Relaxed structures: Ia-3 Gd2O3(110) on F-43m CdSe(110)

2 cells of Gd2O3(110) on 6 of CdSe(110), with [001] along [1-1-1]; the film is strained by −1.2% and −1.2% in the plane and +1.1% along its normal. The learned potential PET-MAD placed the film on the substrate, for up to three pairs of terminations. DFT then relaxed up to 6 Å on each side of the interface, with the rest of the substrate held and the rest of the film rigid, and the same atoms of each slab alone.

The interface (66 Cd, 80 Gd, 120 O and 66 Se atoms), relaxed in r2SCAN+rVV10:
332
Lattice="8.6421 6.1109 0 -8.6421 12.2218 0 0 0 56" pbc="T T F"
Se 2.166 1.693 7.325
Se -2.155 7.804 7.325
Se 2.166 7.804 7.325
Se 6.487 7.804 7.325
Se -2.155 13.915 7.325
Se 2.166 13.915 7.325
Cd 0.005 0.479 8.057
Cd -4.316 6.59 8.057
Cd 0.005 6.59 8.057
Cd 4.326 6.59 8.057
Cd -4.316 12.701 8.057
Cd 0.005 12.701 8.057
Cd -2.156 3.071 9.55
Cd 2.165 3.071 9.55
Cd -6.477 9.182 9.55
Cd -2.156 9.182 9.55
Cd 2.165 9.182 9.55
Cd -2.156 15.293 9.55
Se 0.004 4.598 9.72
Se 4.325 4.598 9.72
Se -4.318 10.708 9.72
Se 0.003 10.708 9.72
Se 4.325 10.708 9.72
Se 0.004 16.819 9.72
Se 2.165 1.574 11.787
Se -2.156 7.685 11.787
Se 2.165 7.685 11.787
Se 6.486 7.685 11.787
Se -2.156 13.796 11.787
Se 2.165 13.796 11.787
Cd 0.005 0.041 11.876
Cd -4.316 6.152 11.876
Cd 0.005 6.152 11.876
Cd 4.326 6.152 11.876
Cd -4.316 12.263 11.876
Cd 0.005 12.263 11.876
Cd -2.16 3.056 13.982
Cd 2.16 3.055 13.982
Se 0 4.583 13.982
Se 4.321 4.583 13.982
Cd -6.482 9.166 13.982
Cd -2.16 9.166 13.982
Cd 2.16 9.166 13.982
Se -4.321 10.694 13.982
Se 0 10.694 13.982
Se 4.321 10.694 13.982
Cd -2.16 15.277 13.982
Se 0 16.805 13.982
Cd 0 0 16.142
Se 2.161 1.528 16.142
Cd -4.321 6.111 16.142
Cd 0 6.111 16.142
Cd 4.321 6.111 16.142
Se -2.16 7.639 16.142
Se 2.16 7.639 16.142
Se 6.482 7.639 16.142
Cd -4.321 12.222 16.142
Cd 0 12.222 16.142
Se -2.16 13.749 16.142
Se 2.16 13.75 16.142
Cd -2.16 3.056 18.303
Cd 2.16 3.055 18.303
Se 0 4.583 18.303
Se 4.321 4.583 18.303
Cd -6.482 9.166 18.303
Cd -2.16 9.166 18.303
Cd 2.16 9.166 18.303
Se -4.321 10.694 18.303
Se 0 10.694 18.303
Se 4.321 10.694 18.303
Cd -2.16 15.277 18.303
Se 0 16.805 18.303
Cd 0 0 20.463
Se 2.16 1.528 20.463
Cd -4.321 6.111 20.463
Cd 0 6.111 20.463
Cd 4.321 6.111 20.463
Se -2.16 7.639 20.463
Se 2.16 7.639 20.463
Se 6.482 7.639 20.463
Cd -4.321 12.222 20.463
Cd 0 12.222 20.463
Se -2.16 13.749 20.463
Se 2.16 13.75 20.463
Cd -2.16 3.056 22.624
Cd 2.16 3.055 22.624
Se 0 4.583 22.624
Se 4.321 4.583 22.624
Cd -6.482 9.166 22.624
Cd -2.16 9.166 22.624
Cd 2.16 9.166 22.624
Se -4.321 10.694 22.624
Se 0 10.694 22.624
Se 4.321 10.694 22.624
Cd -2.16 15.277 22.624
Se 0 16.805 22.624
Cd -4.422 6.368 24.52
Se 6.478 7.487 24.638
Se 2.18 7.506 24.651
Cd -0.019 12.232 24.737
Cd -0.053 6.126 24.788
Cd -8.593 12.169 24.824
Se -6.465 13.748 24.819
Se -2.169 13.76 24.788
Se 2.051 13.909 24.845
Cd 4.312 5.948 24.912
Se -2.191 7.732 24.856
Cd -4.313 12.196 24.857
Se 4.24 10.53 26.324
Cd -2.021 3.258 26.424
Cd 2.137 8.972 26.81
Se -0.001 10.557 26.811
Se 0.14 4.627 26.957
Cd -6.474 9.498 26.952
Cd -2.154 15.24 26.987
Cd 2.185 2.882 27.103
Cd -2.305 9.269 27.091
Se -0.111 16.938 27.114
Se 4.322 4.531 27.158
Se -4.325 10.953 27.256
Cd -4.135 6.333 27.901
Cd 0.178 12.649 28.306
Se 6.223 8.325 28.754
Se 2.415 13.735 28.785
Cd 8.162 6.636 28.943
Se 2.283 7.746 29.046
Cd 0.077 6.286 29.053
Se -2.227 7.521 29.101
Se -2.079 13.58 29.05
Cd 4.626 6.345 29.166
Se 1.921 1.612 29.394
Cd -4.763 12.039 29.793
O 4.837 5.221 31.034
O 7.59 6.61 31.204
Gd -3.715 15.135 31.213
O 0.407 6.237 31.262
Gd -3.77 6.168 31.399
O 0.473 15.723 31.422
O -0.888 9.787 31.455
O -5.64 10.921 31.482
Gd -1.704 2.666 31.566
Gd 2.558 5.513 31.592
Gd -6.076 8.69 31.55
Gd -1.647 11.79 31.583
O -3.631 12.913 31.582
O -3.901 8.411 31.748
Gd 0.965 8.598 31.769
O 5.209 10.091 31.759
Gd -7.775 11.736 31.767
O 2.8 12.485 31.778
O 3.007 3.317 31.952
O 2.989 7.532 32.115
Gd 6.214 5.672 32.921
O -0.363 3.52 33.03
O -0.422 12.792 33.027
O -2.604 15.546 33.039
Gd -2.294 8.771 33.115
O -2.536 6.414 33.195
O 1.944 9.941 33.287
O -6.695 12.942 33.344
Gd -0.343 15.061 33.347
Gd -0.354 5.787 33.383
O 6.055 7.863 33.377
Gd 3.997 8.982 33.353
O -2.587 10.993 33.445
Gd -4.684 11.919 33.357
O -0.136 8.016 33.637
Gd 1.694 12.144 33.641
Gd 1.742 2.926 33.697
O 1.837 5.263 33.682
O 1.842 14.51 33.672
O -0.341 17.35 33.654
Gd -1.555 2.952 35.063
O 5.277 5.36 35.057
O -3.339 8.424 35.149
O -5.742 10.904 35.141
Gd -1.556 12.184 35.082
O 2.919 7.894 35.185
O -3.741 13.014 35.189
Gd -3.284 6.055 35.308
Gd 1.03 9.078 35.294
O 4.952 9.947 35.252
Gd -7.645 12.128 35.307
Gd -3.296 15.25 35.264
O 3.14 3.326 35.436
O 3.132 12.48 35.387
O -1.139 14.373 35.441
O 0.476 2.091 35.496
O -1.112 5.139 35.453
Gd 3.045 5.685 35.537
Gd -5.58 8.701 35.544
O 0.467 11.278 35.47
O -0.345 8.238 36.892
O -0.345 17.404 36.892
O 6.396 8.129 36.982
Gd 4.125 8.714 36.969
O -2.246 11.184 36.982
Gd -4.517 11.77 36.969
O 1.513 5.053 37.129
O 1.513 14.22 37.129
Gd 1.824 2.793 37.213
Gd 6.145 5.85 37.212
Gd -2.497 8.906 37.212
Gd 1.824 11.96 37.213
O 2.134 9.702 37.298
O -6.508 12.757 37.298
O -2.749 6.628 37.443
O -2.749 15.794 37.443
Gd -0.478 6.043 37.457
O 3.994 6.518 37.533
O -4.648 9.574 37.533
Gd -0.478 15.209 37.457
Gd 0.608 9.102 38.881
Gd -8.034 12.157 38.881
O 0.535 2.26 39.045
O 3.174 3.459 38.964
O 4.779 9.556 38.98
O 0.535 11.427 39.045
O -3.863 12.612 38.98
O 3.174 12.626 38.964
Gd -1.693 2.597 39.126
Gd 2.641 5.657 39.129
Gd -6.001 8.712 39.129
Gd -1.693 11.763 39.126
O -1.265 4.812 39.208
O -1.265 13.978 39.208
O 7.031 6.383 39.275
O 0.751 6.9 39.291
O -1.611 9.438 39.275
O 0.751 16.066 39.291
Gd -3.437 5.653 39.372
Gd -3.437 14.819 39.372
O 3.905 6.652 40.72
O -4.737 9.708 40.72
Gd 1.952 2.596 40.798
O 1.75 9.433 40.815
Gd 1.952 11.762 40.798
O -6.892 12.488 40.815
Gd -0.335 5.849 41.042
O -2.363 6.894 40.954
Gd 3.984 8.907 41.042
Gd -4.658 11.962 41.042
Gd -0.335 15.016 41.042
O -2.363 16.061 40.954
O 1.694 4.804 41.132
O 1.694 13.971 41.132
Gd 6.016 6.049 41.284
O 6.218 8.379 41.268
Gd -2.626 9.104 41.284
O -2.424 11.434 41.268
O 4.064 11.16 41.364
O -4.578 14.215 41.364
Gd 2.767 6.048 42.712
Gd -5.875 9.104 42.712
O 0.937 2.262 42.809
O -1.424 4.8 42.792
O 0.937 11.428 42.809
O -1.424 13.966 42.792
O 0.592 6.889 42.877
O 0.592 16.055 42.877
Gd -3.312 6.043 42.955
O 7.434 6.386 43.039
Gd 1.019 9.102 42.958
O -1.209 9.441 43.039
Gd -7.623 12.158 42.958
Gd -3.312 15.209 42.955
O 4.796 5.187 43.119
O -3.847 8.242 43.119
O 3.191 8.256 43.105
O -5.451 11.312 43.105
Gd -1.283 2.596 43.203
Gd -1.283 11.762 43.203
O 3.983 11.277 44.492
O -4.659 14.333 44.492
O 2.062 5.057 44.579
Gd -0.196 5.653 44.583
O 2.062 14.224 44.579
Gd -0.196 14.819 44.583
Gd 1.815 2.797 44.805
Gd 6.152 5.856 44.814
O 5.821 8.111 44.757
Gd -2.491 8.911 44.814
O -2.821 11.166 44.757
Gd 1.815 11.964 44.805
O -2.173 6.652 44.887
O -2.173 15.819 44.887
Gd 3.838 9.117 45.037
Gd -4.804 12.173 45.037
O 1.584 9.705 45.08
O -7.058 12.76 45.08
O -0.345 3.451 45.155
O -0.345 12.618 45.155
Gd -3.676 6.075 46.468
O 0.5 6.558 46.526
Gd -3.676 15.241 46.468
O 0.5 15.724 46.526
O 4.848 5.311 46.572
O 7.502 6.515 46.57
O -3.794 8.367 46.572
O -1.14 9.57 46.57
Gd 2.652 5.678 46.712
Gd -5.99 8.734 46.712
Gd -1.698 2.579 46.797
O 2.721 3.343 46.809
O 3.051 7.904 46.826
O -5.591 10.959 46.826
Gd -1.698 11.745 46.797
O 2.721 12.51 46.809
O 5.059 9.959 46.87
O -3.583 13.014 46.87
Gd 0.905 8.788 47.103
Gd -7.737 11.844 47.103
O -0.357 3.591 48.208
O -2.471 6.396 48.242
O -0.357 12.757 48.208
O -2.471 15.563 48.242
Gd 6.362 5.614 48.269
Gd -2.28 8.669 48.269
Gd -0.305 5.91 48.445
Gd 4.017 8.942 48.419
Gd -4.625 11.998 48.419
Gd -0.305 15.077 48.445
O 2.131 10.093 48.549
O -6.511 13.148 48.549
Gd 1.637 3.09 48.629
O 5.743 7.693 48.594
O -2.899 10.749 48.594
Gd 1.637 12.256 48.629
O 1.886 5.253 48.749
O 1.886 14.42 48.749
O -0.274 8.057 48.816
O -0.274 17.223 48.816

The strained slab of Ia-3 Gd2O3(110) alone (80 Gd and 120 O atoms), relaxed in r2SCAN+rVV10:
200
Lattice="8.6421 6.1109 0 -8.6421 12.2218 0 0 0 30.72" pbc="T T F"
O 4.8 5.214 6.632
Gd -3.824 6.057 6.57
O 0.438 6.422 6.561
O 7.625 6.673 6.572
O -3.842 8.269 6.632
O -1.018 9.728 6.572
Gd -3.824 15.223 6.57
O 0.439 15.588 6.561
Gd -1.691 2.594 6.826
Gd 2.571 5.635 6.79
Gd -6.071 8.69 6.79
O 5.171 9.982 6.789
Gd -1.691 11.76 6.826
O -3.472 13.038 6.789
O 2.754 3.28 6.906
O 2.754 12.446 6.906
O 2.938 7.756 6.977
Gd 0.836 8.595 7.002
O -5.704 10.811 6.977
Gd -7.806 11.651 7.002
O -0.414 3.563 8.248
Gd 6.244 5.676 8.224
Gd -2.398 8.731 8.224
O -0.414 12.729 8.248
O -2.618 6.359 8.36
O -2.618 15.525 8.36
Gd 3.947 8.952 8.49
O 1.91 9.934 8.523
Gd -4.695 12.008 8.49
O -6.732 12.989 8.523
Gd -0.365 5.831 8.561
O 6.017 7.9 8.626
O -2.625 10.956 8.627
Gd -0.365 14.997 8.561
Gd 1.694 2.956 8.859
O 1.86 5.311 8.855
O -0.261 8.077 8.881
Gd 1.695 12.122 8.859
O 1.86 14.478 8.855
O -0.26 17.243 8.88
Gd -1.578 2.99 10.288
O 5.272 5.366 10.321
O 2.911 7.88 10.341
O -3.37 8.421 10.321
O -5.731 10.935 10.341
Gd -1.578 12.157 10.288
O 4.913 9.96 10.431
O -3.729 13.015 10.431
Gd -3.304 6.061 10.519
Gd 1.015 9.085 10.51
Gd -7.628 12.141 10.51
Gd -3.305 15.228 10.518
O 3.118 3.328 10.597
O 3.118 12.494 10.597
O 0.465 2.116 10.683
O -1.128 5.17 10.659
O 0.465 11.283 10.683
O -1.128 14.337 10.659
Gd 3.047 5.677 10.752
Gd -5.595 8.733 10.752
O -0.352 8.245 12.099
O -0.352 17.411 12.099
O 6.389 8.136 12.189
Gd 4.119 8.721 12.176
O -2.253 11.191 12.189
Gd -4.524 11.777 12.176
O 1.507 5.06 12.336
O 1.507 14.227 12.336
Gd 1.817 2.8 12.42
Gd 6.138 5.857 12.419
Gd -2.504 8.913 12.419
Gd 1.817 11.966 12.42
O 2.127 9.708 12.505
O -6.515 12.764 12.505
O -2.756 6.635 12.65
O -2.756 15.801 12.65
Gd -0.484 6.05 12.664
O 3.987 6.525 12.74
O -4.655 9.581 12.74
Gd -0.484 15.216 12.664
Gd 0.602 9.109 14.088
Gd -8.04 12.164 14.088
O 3.167 3.466 14.171
O 4.772 9.563 14.187
O -3.87 12.619 14.187
O 3.167 12.632 14.171
O 0.528 2.267 14.252
Gd -1.699 2.604 14.333
Gd 2.635 5.664 14.336
Gd -6.008 8.719 14.336
O 0.528 11.434 14.252
Gd -1.699 11.77 14.333
O -1.272 4.819 14.415
O -1.272 13.985 14.415
O 7.024 6.39 14.482
O 0.744 6.907 14.498
O -1.618 9.445 14.482
O 0.744 16.073 14.498
Gd -3.444 5.66 14.579
Gd -3.444 14.826 14.579
O 3.899 6.659 15.927
O -4.743 9.715 15.927
Gd 1.945 2.603 16.005
O 1.744 9.44 16.022
Gd 1.945 11.769 16.005
O -6.899 12.495 16.022
Gd -0.342 5.856 16.249
O -2.37 6.901 16.161
Gd 3.977 8.914 16.249
Gd -4.665 11.969 16.249
Gd -0.342 15.023 16.249
O -2.37 16.067 16.161
O 1.687 4.811 16.339
O 1.687 13.978 16.339
Gd 6.009 6.056 16.491
O 6.212 8.386 16.475
Gd -2.633 9.111 16.491
O -2.431 11.441 16.475
O 4.057 11.167 16.571
O -4.585 14.222 16.571
Gd 2.76 6.055 17.919
Gd -5.882 9.111 17.919
O 0.93 2.269 18.015
O -1.431 4.807 17.999
O 0.93 11.435 18.015
O -1.431 13.973 17.999
O 0.585 6.896 18.083
O 0.585 16.062 18.083
Gd -3.319 6.05 18.162
O 7.427 6.393 18.245
Gd 1.012 9.109 18.165
O -1.216 9.448 18.245
Gd -7.63 12.164 18.165
Gd -3.319 15.216 18.162
O 4.789 5.194 18.326
O -3.853 8.249 18.326
O 3.184 8.263 18.312
O -5.458 11.318 18.312
Gd -1.29 2.603 18.409
Gd -1.29 11.769 18.409
O 3.976 11.284 19.698
O -4.666 14.34 19.698
O 2.055 5.064 19.786
Gd -0.203 5.66 19.79
O 2.055 14.231 19.786
Gd -0.203 14.826 19.79
Gd 1.808 2.804 20.012
Gd 6.145 5.863 20.021
O 5.814 8.117 19.964
Gd -2.497 8.918 20.021
O -2.828 11.173 19.964
Gd 1.808 11.971 20.012
O -2.18 6.659 20.094
O -2.18 15.825 20.094
Gd 3.831 9.124 20.244
Gd -4.811 12.18 20.244
O 1.577 9.712 20.287
O -7.065 12.767 20.287
O -0.352 3.458 20.362
O -0.352 12.624 20.362
Gd -3.683 6.082 21.674
O 0.493 6.565 21.733
Gd -3.683 15.248 21.674
O 0.493 15.731 21.733
O 4.841 5.318 21.779
O 7.495 6.522 21.777
O -3.801 8.374 21.779
O -1.147 9.577 21.777
Gd 2.645 5.685 21.919
Gd -5.997 8.74 21.919
Gd -1.704 2.586 22.004
O 2.715 3.35 22.016
O 3.044 7.911 22.033
O -5.598 10.966 22.033
Gd -1.704 11.752 22.004
O 2.715 12.517 22.016
O 5.052 9.966 22.077
O -3.59 13.021 22.077
Gd 0.898 8.795 22.31
Gd -7.744 11.851 22.31
O -0.364 3.598 23.415
O -2.477 6.403 23.449
O -0.364 12.764 23.415
O -2.477 15.57 23.449
Gd 6.355 5.621 23.476
Gd -2.287 8.676 23.476
Gd 4.01 8.949 23.626
Gd -4.632 12.005 23.626
Gd -0.311 5.917 23.652
Gd -0.312 15.084 23.652
Gd 1.631 3.097 23.836
O 5.736 7.7 23.801
O 2.124 10.1 23.756
O -2.906 10.755 23.801
Gd 1.631 12.263 23.836
O -6.518 13.155 23.756
O 1.879 5.26 23.956
O -0.28 8.064 24.022
O 1.879 14.427 23.956
O -0.281 17.23 24.022

The interface (66 Cd, 80 Gd, 120 O and 66 Se atoms), relaxed in r2SCAN+rVV10:
332
Lattice="8.6421 6.1109 0 -8.6421 12.2218 0 0 0 56" pbc="T T F"
Se 2.166 1.693 7.322
Se -2.155 7.804 7.322
Se 2.166 7.804 7.322
Se 6.487 7.804 7.322
Se -2.155 13.915 7.322
Se 2.166 13.915 7.322
Cd 0.005 0.479 8.055
Cd -4.316 6.59 8.055
Cd 0.005 6.59 8.055
Cd 4.326 6.59 8.055
Cd -4.316 12.701 8.055
Cd 0.005 12.701 8.055
Cd -2.156 3.071 9.547
Cd 2.165 3.071 9.547
Cd -6.477 9.182 9.547
Cd -2.156 9.182 9.547
Cd 2.165 9.182 9.547
Cd -2.156 15.293 9.547
Se 0.004 4.598 9.717
Se 4.325 4.598 9.717
Se -4.318 10.708 9.717
Se 0.003 10.708 9.717
Se 4.325 10.708 9.717
Se 0.004 16.819 9.717
Se 2.165 1.574 11.784
Se -2.156 7.685 11.784
Se 2.165 7.685 11.784
Se 6.486 7.685 11.784
Se -2.156 13.796 11.784
Se 2.165 13.796 11.784
Cd 0.005 0.041 11.873
Cd -4.316 6.152 11.873
Cd 0.005 6.152 11.873
Cd 4.326 6.152 11.873
Cd -4.316 12.263 11.873
Cd 0.005 12.263 11.873
Cd -2.16 3.056 13.979
Cd 2.16 3.055 13.979
Se 0 4.583 13.979
Se 4.321 4.583 13.979
Cd -6.482 9.166 13.979
Cd -2.16 9.166 13.979
Cd 2.16 9.166 13.979
Se -4.321 10.694 13.979
Se 0 10.694 13.979
Se 4.321 10.694 13.979
Cd -2.16 15.277 13.979
Se 0 16.805 13.979
Cd 0 0 16.14
Se 2.161 1.528 16.14
Cd -4.321 6.111 16.14
Cd 0 6.111 16.14
Cd 4.321 6.111 16.14
Se -2.16 7.639 16.14
Se 2.16 7.639 16.14
Se 6.482 7.639 16.14
Cd -4.321 12.222 16.14
Cd 0 12.222 16.14
Se -2.16 13.749 16.14
Se 2.16 13.75 16.14
Cd -2.16 3.056 18.3
Cd 2.16 3.055 18.3
Se 0 4.583 18.3
Se 4.321 4.583 18.3
Cd -6.482 9.166 18.3
Cd -2.16 9.166 18.3
Cd 2.16 9.166 18.3
Se -4.321 10.694 18.3
Se 0 10.694 18.3
Se 4.321 10.694 18.3
Cd -2.16 15.277 18.3
Se 0 16.805 18.3
Cd 0 0 20.461
Se 2.16 1.528 20.461
Cd -4.321 6.111 20.461
Cd 0 6.111 20.461
Cd 4.321 6.111 20.461
Se -2.16 7.639 20.461
Se 2.16 7.639 20.461
Se 6.482 7.639 20.461
Cd -4.321 12.222 20.461
Cd 0 12.222 20.461
Se -2.16 13.749 20.461
Se 2.16 13.75 20.461
Cd -2.16 3.056 22.621
Cd 2.16 3.055 22.621
Se 0 4.583 22.621
Se 4.321 4.583 22.621
Cd -6.482 9.166 22.621
Cd -2.16 9.166 22.621
Cd 2.16 9.166 22.621
Se -4.321 10.694 22.621
Se 0 10.694 22.621
Se 4.321 10.694 22.621
Cd -2.16 15.277 22.621
Se 0 16.805 22.621
Cd 4.275 6.267 24.605
Se -2.179 13.62 24.641
Se 2.106 1.53 24.74
Cd 8.528 6.234 24.664
Cd 0.015 6.042 24.848
Se -2.124 7.597 24.761
Se 2.095 7.722 24.827
Cd -4.403 12.205 24.782
Cd 0.051 12.201 24.767
Se 2.221 13.721 24.759
Se 6.402 7.802 24.92
Cd 4.365 12.143 24.897
Se -0.069 16.593 26.532
Se 4.13 4.453 26.585
Cd -2.325 15.246 26.666
Cd -6.282 9.297 26.79
Cd -2.053 9.06 26.948
Se -4.098 10.731 26.939
Cd 1.961 2.955 27.002
Cd 2.226 9.341 26.95
Se 0.014 10.81 27.03
Se -0.072 4.602 27.099
Cd 6.311 9.336 27.193
Se 4.249 10.972 27.307
Cd 4.298 6.462 28.1
Cd 8.377 6.144 28.357
Cd 0.085 13.044 28.364
Se -6.561 13.218 28.679
Se 2.21 7.687 29.013
Se -2.184 14.12 29.017
Se -2.248 7.691 29.144
Cd -4.07 12.347 29.051
Se 6.402 7.524 29.21
Se 2.03 14.487 29.187
Cd 0.042 6.199 29.258
Cd 3.738 12.545 29.686
O -0.307 5.254 31.224
O 2.391 11.643 31.207
O -4.148 11.857 31.177
O 2.237 2.553 31.43
Gd -4.471 9.618 31.408
Gd 4.318 6.731 31.488
O 4.509 8.979 31.5
Gd 2.273 9.416 31.628
Gd -6.477 12.571 31.631
O 4.664 4.544 31.697
O -4.147 7.4 31.695
O -0.255 14.381 31.733
Gd -2.061 15.601 31.692
Gd 0.211 3.113 31.842
Gd -2.087 6.46 31.78
O 0.041 0.817 31.898
Gd 0.299 12.288 31.924
O 0.145 10.012 31.977
O -6.342 10.29 32.113
O 2.338 7.176 32.158
Gd 3.446 3.244 33.106
O -0.996 7.428 33.344
O -3.387 9.944 33.289
Gd 3.446 12.29 33.264
O -3.036 14.537 33.322
O -1.026 16.61 33.345
O 5.311 6.951 33.415
Gd -3.46 12.3 33.406
O -2.998 5.399 33.461
Gd 0.929 6.229 33.503
Gd 5.215 9.278 33.539
Gd 0.867 15.361 33.451
O -1.204 2.826 33.619
O 1.345 4.049 33.599
O -1.242 11.976 33.614
O -5.586 13.172 33.606
Gd -1.108 9.682 33.736
O 3.002 10.123 33.669
O 1.412 13.116 33.662
Gd 7.532 6.609 33.759
O 2.212 7.065 35.132
O -6.415 10.138 35.136
O 4.11 4.116 35.184
Gd -2.224 6.605 35.237
O -4.512 7.184 35.194
Gd -2.259 15.738 35.172
O 0.394 1.094 35.353
Gd 0.079 3.353 35.425
Gd 4.392 6.389 35.438
Gd -4.266 9.468 35.412
O 0.371 10.255 35.36
Gd 0.041 12.517 35.444
O -0.234 5.619 35.521
O -0.245 14.773 35.502
O -3.962 11.754 35.593
Gd -6.253 12.334 35.644
O 4.624 8.663 35.684
O -2.097 8.78 35.745
Gd 2.367 9.266 35.677
O 6.554 5.683 35.758
Gd 1.289 6.208 37.097
Gd 1.289 15.375 37.097
O -1.285 2.673 37.177
O -2.89 5.745 37.194
O -1.285 11.84 37.177
O -2.89 14.912 37.194
Gd 3.586 3.543 37.343
O 1.357 3.878 37.262
Gd 7.9 6.59 37.34
Gd -0.742 9.645 37.34
Gd 3.586 12.71 37.343
O 1.357 13.045 37.262
O 3.163 10.496 37.424
O -5.479 13.551 37.424
O 3.512 5.873 37.49
O 1.154 8.408 37.505
O -5.13 8.928 37.49
O -7.488 11.464 37.505
Gd 5.327 9.652 37.588
Gd -3.315 12.708 37.588
O 6.637 5.6 38.935
O -2.005 8.656 38.935
Gd -0.065 3.545 39.012
O 0.14 5.881 39.026
Gd -0.065 12.712 39.012
O 0.14 15.048 39.026
O 4.255 8.414 39.172
O -4.387 11.469 39.172
O 0.202 1.339 39.342
Gd -2.092 6.404 39.255
Gd 2.227 9.46 39.256
O 0.202 10.505 39.342
Gd -6.415 12.515 39.256
Gd -2.092 15.57 39.255
O 4.318 3.871 39.486
Gd 4.524 6.207 39.501
O -4.324 6.926 39.486
Gd -4.118 9.263 39.501
O -2.179 4.153 39.576
O -2.179 13.32 39.576
Gd 7.77 6.211 40.924
Gd -0.872 9.267 40.924
O 0.946 3.881 41.023
O 3.305 10.511 41.008
O 0.946 13.047 41.023
O -5.337 13.566 41.008
O 1.295 8.422 41.089
O -7.347 11.478 41.089
Gd 0.87 6.21 41.169
Gd 5.2 9.276 41.172
Gd -3.442 12.332 41.172
Gd 0.87 15.377 41.169
O 3.101 5.875 41.251
O -1.295 7.062 41.318
O 5.741 7.08 41.335
O -5.541 8.931 41.251
O -2.901 10.135 41.335
O -1.295 16.228 41.318
Gd 3.17 3.547 41.416
Gd 3.17 12.713 41.416
O -2.082 4.025 42.763
Gd 2.084 9.646 42.842
Gd -6.558 12.702 42.842
O -2.082 13.192 42.763
O -0.18 1.067 42.858
O -0.18 10.233 42.858
O 4.698 4.145 42.997
O -3.944 7.201 42.997
Gd 0.069 3.348 43.085
Gd 4.389 6.406 43.086
Gd -4.253 9.462 43.086
Gd 0.069 12.515 43.085
O 4.08 8.667 43.176
O -4.562 11.723 43.176
O 0.316 5.63 43.311
Gd -1.948 6.217 43.327
O 0.316 14.797 43.311
Gd -1.948 15.383 43.327
O 2.22 2.672 43.407
O 2.22 11.839 43.407
Gd 5.627 9.279 44.707
Gd -3.015 12.334 44.707
O 3.023 5.729 44.772
O -5.619 8.785 44.772
O 1.427 8.766 44.792
O -7.215 11.821 44.792
Gd 3.598 3.528 44.945
Gd 7.906 6.602 44.938
O 5.7 6.927 44.86
Gd -0.736 9.657 44.938
O -2.942 9.982 44.86
Gd 3.598 12.694 44.945
O -1.152 7.46 45.035
O -1.152 16.627 45.035
O -0.797 2.836 45.132
O -3.155 5.365 45.108
O -0.797 12.003 45.132
O -3.155 14.531 45.108
Gd 0.993 6.605 45.163
Gd 0.993 15.772 45.163
O 2.327 2.504 46.527
O 4.408 8.897 46.532
O 2.327 11.67 46.527
O -4.234 11.952 46.532
Gd 4.248 6.562 46.576
Gd -4.395 9.618 46.576
O -0.079 5.369 46.772
O -0.079 14.536 46.772
O 4.502 4.386 46.892
Gd -2.128 6.434 46.928
O -4.14 7.442 46.892
Gd 2.216 9.434 46.864
Gd -6.426 12.489 46.864
Gd -2.128 15.601 46.928
O -0.004 0.806 47.053
O -0.004 9.972 47.053
Gd 0.196 3.161 47.181
O 2.14 7.173 47.179
O -6.502 10.229 47.179
Gd 0.196 12.328 47.181
Gd 3.416 3.017 48.382
O -3.14 5.258 48.41
Gd 3.416 12.184 48.382
O -3.14 14.425 48.41
Gd 0.855 6.178 48.544
O 5.308 6.925 48.469
O -3.334 9.98 48.469
Gd 0.855 15.344 48.544
O -0.887 7.497 48.595
Gd 5.161 9.258 48.557
Gd -3.481 12.313 48.557
O -0.887 16.663 48.595
O -1.272 2.691 48.72
O -1.272 11.857 48.72
O 1.597 4.187 48.792
Gd 7.358 6.611 48.76
Gd -1.284 9.666 48.76
O 3.057 10.028 48.809
O -5.586 13.083 48.809
O 1.597 13.353 48.792
